Relaxed surfaces of Ti9N8Zn2Cd2 (P-3m1)

Miller indices refer to the conventional cell with roughly a = 3.0 Å, c = 31.1 Å. A slab's termination, or an adsorbate's site, needn't be the most stable one. Unless it was free, the lattice is the bulk crystal's, which may come from another functional.

A (01-16) slab (10 Cd, 40 N, 45 Ti and 10 Zn atoms), relaxed in r2SCAN with the first 43 atoms held:
105
Lattice="2.9943 0 0 0 34.6385 0 0 0 27.6162" pbc="T T F"
Ti 0 32.309 11.491
Cd 0 16.559 11.67
N 1.497 33.786 11.716
Ti 0 0.638 11.934
Ti 1.497 21.708 11.984
N 1.497 2.115 12.159
Zn 0 19.396 12.178
N 0 23.09 12.256
Ti 0 3.577 12.392
Ti 1.497 24.573 12.478
N 1.497 5.071 12.608
N 0 26.073 12.691
Ti 0 6.571 12.821
Ti 1.497 27.567 12.908
N 1.497 8.054 13.043
Zn 1.497 11.748 13.121
N 0 29.03 13.14
Ti 0 9.436 13.316
Ti 1.497 30.506 13.365
Cd 1.497 14.585 13.63
N 0 31.997 13.583
Ti 1.497 33.474 13.808
N 0 0.312 14.033
Cd 1.497 17.724 13.986
Ti 1.497 1.803 14.251
Ti 0 22.873 14.3
N 0 3.279 14.476
Zn 1.497 20.561 14.495
N 1.497 24.255 14.573
Ti 1.497 4.742 14.709
Ti 0 25.738 14.795
N 0 6.236 14.925
N 1.497 27.238 15.008
Ti 1.497 7.736 15.138
Ti 0 28.732 15.224
N 0 9.219 15.36
Zn 0 12.913 15.438
N 1.497 30.194 15.457
Ti 1.497 10.601 15.633
Ti 0 31.671 15.682
Cd 0 15.75 15.947
N 1.497 33.162 15.9
Ti 0 0 16.125
Ti 1.497 19.567 7.493
N 0 20.9 7.531
Zn 0 17.308 7.87
Ti 1.497 22.349 7.962
N 0 23.836 8.043
Ti 1.497 25.262 8.415
N 0 26.743 8.459
Ti 1.497 28.196 8.849
Cd 1.497 11.9 8.876
N 0 29.695 8.902
Cd 1.497 15.232 9.133
Ti 1.497 31.143 9.292
N 0 32.636 9.346
Ti 0 20.565 9.656
Ti 1.497 34.074 9.738
N 0 0.945 9.797
N 1.497 21.983 9.949
Zn 1.497 18.292 10.001
Ti 1.497 2.407 10.18
N 0 3.882 10.236
Ti 0 23.433 10.194
N 1.497 24.937 10.37
Ti 1.497 5.317 10.619
N 0 6.837 10.645
Ti 0 26.448 10.612
N 1.497 27.887 10.837
Zn 0 10.516 10.855
Ti 1.497 8.141 10.999
Ti 0 29.335 11.042
Cd 0 13.429 11.187
N 1.497 30.831 11.265
N 1.497 1.478 16.351
Cd 0 18.88 16.429
Ti 0 2.974 16.574
Ti 1.497 24.168 16.618
N 1.497 4.422 16.78
Zn 0 21.793 16.761
Ti 0 5.861 17.005
N 0 25.472 16.972
Ti 1.497 26.992 16.997
N 1.497 7.372 17.246
Ti 0 8.876 17.423
N 0 28.427 17.38
Ti 1.497 29.902 17.436
Zn 1.497 14.017 17.615
N 1.497 10.326 17.667
N 0 31.364 17.819
Ti 1.497 32.874 17.878
Ti 0 11.744 17.96
Ti 1.497 1.166 18.324
N 0 34.312 18.27
Cd 1.497 17.077 18.483
N 0 2.614 18.714
Cd 1.497 20.409 18.74
Ti 1.497 4.113 18.767
N 0 5.566 19.158
Ti 1.497 7.047 19.201
N 0 8.473 19.574
Ti 1.497 9.96 19.654
Zn 0 15.001 19.746
N 0 11.409 20.085
Ti 1.497 12.742 20.123
